Relaxed structures: F-43m ZnSe(110) on Pnma Sr3GeO(100)

3 cells of ZnSe(110) on 1 of Sr3GeO(100), with [1-1-2] along [001]; the film is strained by +3.1% and +3.0% in the plane and −1.8% along its normal. The learned potential PET-MAD placed the film on the substrate, for up to three pairs of terminations. DFT then relaxed up to 6 Å on each side of the interface, with the rest of the substrate held and the rest of the film rigid, and the same atoms of each slab alone.

The interface (14 Ge, 14 O, 30 Se, 42 Sr and 30 Zn atoms), relaxed in r2SCAN+rVV10:
130
Lattice="7.1282 0 0 0 10.0686 0 0 0 57.6" pbc="T T F"
Sr 1.279 0.061 7.14
Sr 1.278 4.978 7.138
Sr 3.939 2.519 8.215
O 3.374 0.057 8.436
O 3.373 4.974 8.433
Sr 3.493 7.553 8.468
Ge 0.22 7.553 8.558
Ge 0.11 2.516 8.665
Sr 5.58 5.208 9.889
Sr 5.577 9.895 9.89
Sr 2.047 0.258 10.502
Sr 2.046 4.777 10.5
Ge 3.642 7.553 11.852
O 7.118 0.014 11.991
Sr 6.74 2.518 11.982
O 7.119 5.019 11.989
Sr 0.336 7.552 11.963
Ge 3.582 2.519 12.164
Sr 5.174 5.329 13.586
Sr 5.174 9.774 13.586
Sr 1.61 0.295 13.928
Sr 1.61 4.74 13.928
Ge 7.101 7.551 15.419
O 3.564 0 15.536
Sr 3.969 2.517 15.492
O 3.564 5.034 15.536
Sr 3.159 7.551 15.581
Ge 0.027 2.517 15.654
Sr 5.518 5.329 17.145
Sr 5.518 9.774 17.145
Sr 1.954 0.295 17.487
Sr 1.954 4.74 17.487
Sr 6.723 2.517 19.05
Ge 3.591 7.551 18.978
O 0 0 19.095
O 0 5.034 19.095
Sr 0.405 7.551 19.14
Ge 3.537 2.517 19.212
Sr 5.174 5.329 20.703
Sr 5.174 9.774 20.703
Sr 1.61 0.295 21.045
Sr 1.61 4.74 21.045
Ge 7.101 7.551 22.536
Sr 3.969 2.517 22.608
O 3.564 0 22.653
O 3.564 5.034 22.653
Sr 3.159 7.551 22.698
Ge 0.027 2.517 22.77
Sr 5.518 5.329 24.261
Sr 5.518 9.774 24.261
Sr 1.954 0.295 24.603
Sr 1.954 4.74 24.603
Sr 0.364 7.567 26.11
Ge 3.571 7.582 26.102
Sr 6.803 2.492 26.153
O 0.032 5.051 26.158
O 0.001 10.051 26.209
Ge 3.525 2.51 26.284
Sr 5.125 5.229 27.676
Sr 5.133 9.875 27.911
Sr 1.561 4.896 28.212
Sr 1.509 0.096 28.312
Ge 6.976 7.336 29.312
Ge 6.715 2.546 29.366
Sr 3.539 2.593 29.536
O 3.685 5.068 29.564
Sr 3.327 7.477 29.849
O 3.498 10.064 29.767
Zn 0.195 8.554 31.177
Sr 5.545 4.948 31.307
Zn 0.646 2.299 31.436
Sr 4.467 0.235 31.98
Se 2.543 3.584 32.559
Se 0.33 0.229 32.725
Se 4.323 7.264 32.832
Zn 2.366 5.921 33.194
Se 5.77 3.771 34.519
Se 0.884 7.05 34.718
Se 3.437 0.447 34.81
Zn 3.461 2.897 34.788
Zn 5.638 6.202 34.774
Zn 1.198 9.57 34.87
Zn 6.917 2.975 36.567
Se 6.951 0.442 36.663
Se 2.156 3.786 36.657
Zn 2.178 6.242 36.691
Se 4.502 7.145 36.697
Zn 4.642 9.637 36.699
Se 3.359 0.424 38.615
Zn 3.392 2.92 38.616
Se 5.735 3.78 38.615
Zn 5.768 6.276 38.616
Se 0.983 7.136 38.615
Zn 1.016 9.632 38.616
Se 6.923 0.424 40.574
Zn 6.956 2.92 40.575
Se 2.171 3.78 40.574
Zn 2.204 6.276 40.575
Se 4.547 7.136 40.574
Zn 4.58 9.632 40.575
Se 3.359 0.424 42.533
Zn 3.392 2.92 42.534
Se 5.735 3.78 42.533
Zn 5.768 6.276 42.534
Se 0.983 7.136 42.533
Zn 1.016 9.632 42.534
Se 6.923 0.424 44.492
Zn 6.956 2.92 44.492
Se 2.171 3.78 44.492
Zn 2.204 6.276 44.492
Se 4.547 7.136 44.492
Zn 4.58 9.632 44.492
Zn 3.401 2.916 46.428
Zn 5.777 6.272 46.428
Zn 1.025 9.629 46.428
Se 3.372 0.416 46.46
Se 5.748 3.772 46.46
Se 0.996 7.128 46.46
Se 6.925 0.423 48.404
Se 2.173 3.779 48.404
Se 4.549 7.135 48.404
Zn 6.96 2.919 48.467
Zn 2.208 6.275 48.467
Zn 4.584 9.631 48.467
Zn 3.737 2.672 49.868
Zn 6.113 6.028 49.868
Zn 1.361 9.385 49.868
Se 3.445 0.362 50.468
Se 5.821 3.718 50.468
Se 1.069 7.074 50.468

The strained slab of F-43m ZnSe(110) alone (30 Se and 30 Zn atoms), relaxed in r2SCAN+rVV10:
60
Lattice="7.1282 0 0 0 10.0686 0 0 0 32" pbc="T T F"
Se 7.005 0.363 7.088
Se 2.251 3.719 7.087
Se 4.628 7.076 7.086
Zn 0.17 2.671 7.686
Zn 2.546 6.027 7.687
Zn 4.924 9.385 7.687
Zn 3.393 2.918 9.086
Zn 5.769 6.276 9.086
Zn 1.017 9.63 9.087
Se 3.357 0.422 9.152
Se 5.733 3.78 9.152
Se 0.982 7.135 9.152
Se 6.935 0.415 11.094
Zn 6.963 2.915 11.126
Se 2.182 3.771 11.093
Zn 2.212 6.271 11.126
Se 4.558 7.128 11.093
Zn 4.588 9.627 11.126
Se 3.355 0.425 13.061
Zn 3.388 2.92 13.062
Se 5.731 3.781 13.061
Zn 5.764 6.277 13.062
Se 0.979 7.137 13.061
Zn 1.012 9.633 13.062
Se 6.919 0.425 15.02
Zn 6.952 2.92 15.021
Se 2.167 3.781 15.02
Zn 2.2 6.277 15.021
Se 4.543 7.137 15.02
Zn 4.576 9.633 15.021
Se 3.355 0.425 16.979
Zn 3.388 2.92 16.98
Se 5.731 3.781 16.979
Zn 5.764 6.277 16.98
Se 0.979 7.137 16.979
Zn 1.012 9.633 16.98
Se 6.919 0.425 18.938
Zn 6.952 2.92 18.938
Se 2.167 3.781 18.938
Zn 2.2 6.277 18.938
Se 4.543 7.137 18.938
Zn 4.576 9.633 18.938
Se 3.368 0.417 20.906
Zn 3.397 2.917 20.874
Se 5.744 3.773 20.906
Zn 5.773 6.273 20.874
Se 0.992 7.129 20.906
Zn 1.021 9.629 20.874
Se 6.921 0.423 22.85
Zn 6.956 2.919 22.913
Se 2.169 3.78 22.85
Zn 2.204 6.276 22.913
Se 4.545 7.136 22.85
Zn 4.58 9.632 22.913
Zn 3.733 2.673 24.314
Zn 6.109 6.029 24.314
Zn 1.357 9.385 24.314
Se 3.441 0.363 24.914
Se 5.817 3.719 24.914
Se 1.065 7.075 24.914

The interface (14 Ge, 14 O, 30 Se, 42 Sr and 30 Zn atoms), relaxed in r2SCAN+rVV10:
130
Lattice="7.1282 0 0 0 10.0686 0 0 0 57.6" pbc="T T F"
Sr 6.179 5.039 7.108
Sr 1.11 0.029 7.165
Sr 3.781 2.507 8.325
O 4.014 5.009 8.341
Sr 3.358 7.479 8.303
O 3.233 10.053 8.414
Ge 0.103 7.492 8.629
Ge 0.01 2.479 8.658
Sr 5.468 9.826 9.924
Sr 1.79 4.812 10.171
Sr 5.325 5.294 10.338
Sr 1.973 0.207 10.501
Ge 3.589 7.576 11.909
Sr 6.764 2.494 11.975
O 0.009 5.019 12.038
Sr 0.384 7.553 12.041
O 7.096 10.065 12.03
Ge 3.527 2.583 12.096
Sr 5.174 5.329 13.618
Sr 5.174 9.774 13.618
Sr 1.61 0.295 13.96
Sr 1.61 4.74 13.96
Sr 3.969 2.517 15.523
Ge 7.101 7.551 15.45
O 3.564 0 15.568
O 3.564 5.034 15.568
Sr 3.159 7.551 15.613
Ge 0.027 2.517 15.685
Sr 5.518 5.329 17.176
Sr 5.518 9.774 17.176
Sr 1.954 0.295 17.518
Sr 1.954 4.74 17.518
Ge 3.591 7.551 19.009
O 0 0 19.126
Sr 6.723 2.517 19.081
O 0 5.034 19.126
Ge 3.537 2.517 19.243
Sr 0.405 7.551 19.171
Sr 5.174 5.329 20.734
Sr 5.174 9.774 20.734
Sr 1.61 0.295 21.076
Sr 1.61 4.74 21.076
Sr 3.969 2.517 22.639
Ge 7.101 7.551 22.567
O 3.564 0 22.684
O 3.564 5.034 22.684
Sr 3.159 7.551 22.729
Ge 0.027 2.517 22.802
Sr 5.518 5.329 24.293
Sr 5.518 9.774 24.293
Sr 1.954 0.295 24.634
Sr 1.954 4.74 24.634
Sr 0.363 7.566 26.141
Ge 3.571 7.58 26.134
Sr 6.802 2.491 26.183
O 0.032 5.05 26.189
O 0 10.049 26.24
Ge 3.524 2.509 26.316
Sr 5.127 5.226 27.708
Sr 5.135 9.872 27.947
Sr 1.563 4.892 28.24
Sr 1.511 0.094 28.339
Ge 6.98 7.33 29.344
Ge 6.717 2.543 29.395
Sr 3.54 2.589 29.569
O 3.687 5.064 29.597
O 3.495 10.059 29.8
Sr 3.324 7.471 29.88
Zn 0.185 8.558 31.205
Sr 5.547 4.944 31.337
Zn 0.638 2.287 31.467
Sr 4.445 0.227 32.02
Se 2.535 3.57 32.59
Se 0.306 0.225 32.764
Se 4.312 7.252 32.865
Zn 2.356 5.907 33.224
Se 5.756 3.754 34.553
Se 0.87 7.033 34.748
Se 3.416 0.432 34.848
Zn 3.445 2.882 34.822
Zn 5.623 6.185 34.808
Zn 1.178 9.553 34.903
Zn 6.9 2.955 36.601
Se 6.932 0.423 36.698
Se 2.138 3.768 36.691
Zn 2.16 6.224 36.724
Se 4.486 7.125 36.73
Zn 4.623 9.617 36.733
Se 3.341 0.404 38.65
Se 5.717 3.76 38.65
Se 0.965 7.116 38.65
Zn 3.373 2.899 38.651
Zn 5.75 6.255 38.651
Zn 0.997 9.612 38.651
Se 6.905 0.404 40.608
Zn 6.938 2.899 40.609
Se 2.153 3.76 40.608
Zn 2.185 6.255 40.609
Se 4.529 7.116 40.608
Zn 4.561 9.612 40.609
Se 3.341 0.404 42.567
Zn 3.373 2.899 42.568
Se 5.717 3.76 42.567
Zn 5.75 6.255 42.568
Se 0.965 7.116 42.567
Zn 0.997 9.612 42.568
Se 6.905 0.404 44.526
Zn 6.938 2.899 44.527
Se 2.153 3.76 44.526
Zn 2.185 6.255 44.527
Se 4.529 7.116 44.526
Zn 4.561 9.612 44.527
Se 3.354 0.396 46.494
Zn 3.383 2.896 46.462
Se 5.73 3.752 46.494
Zn 5.759 6.252 46.462
Se 0.978 7.108 46.494
Zn 1.007 9.608 46.462
Se 6.906 0.402 48.439
Se 2.154 3.758 48.439
Se 4.53 7.115 48.439
Zn 6.942 2.898 48.502
Zn 2.189 6.254 48.502
Zn 4.566 9.611 48.502
Zn 3.719 2.652 49.902
Zn 6.095 6.008 49.902
Zn 1.343 9.364 49.902
Se 3.426 0.341 50.502
Se 5.802 3.698 50.502
Se 1.05 7.054 50.502
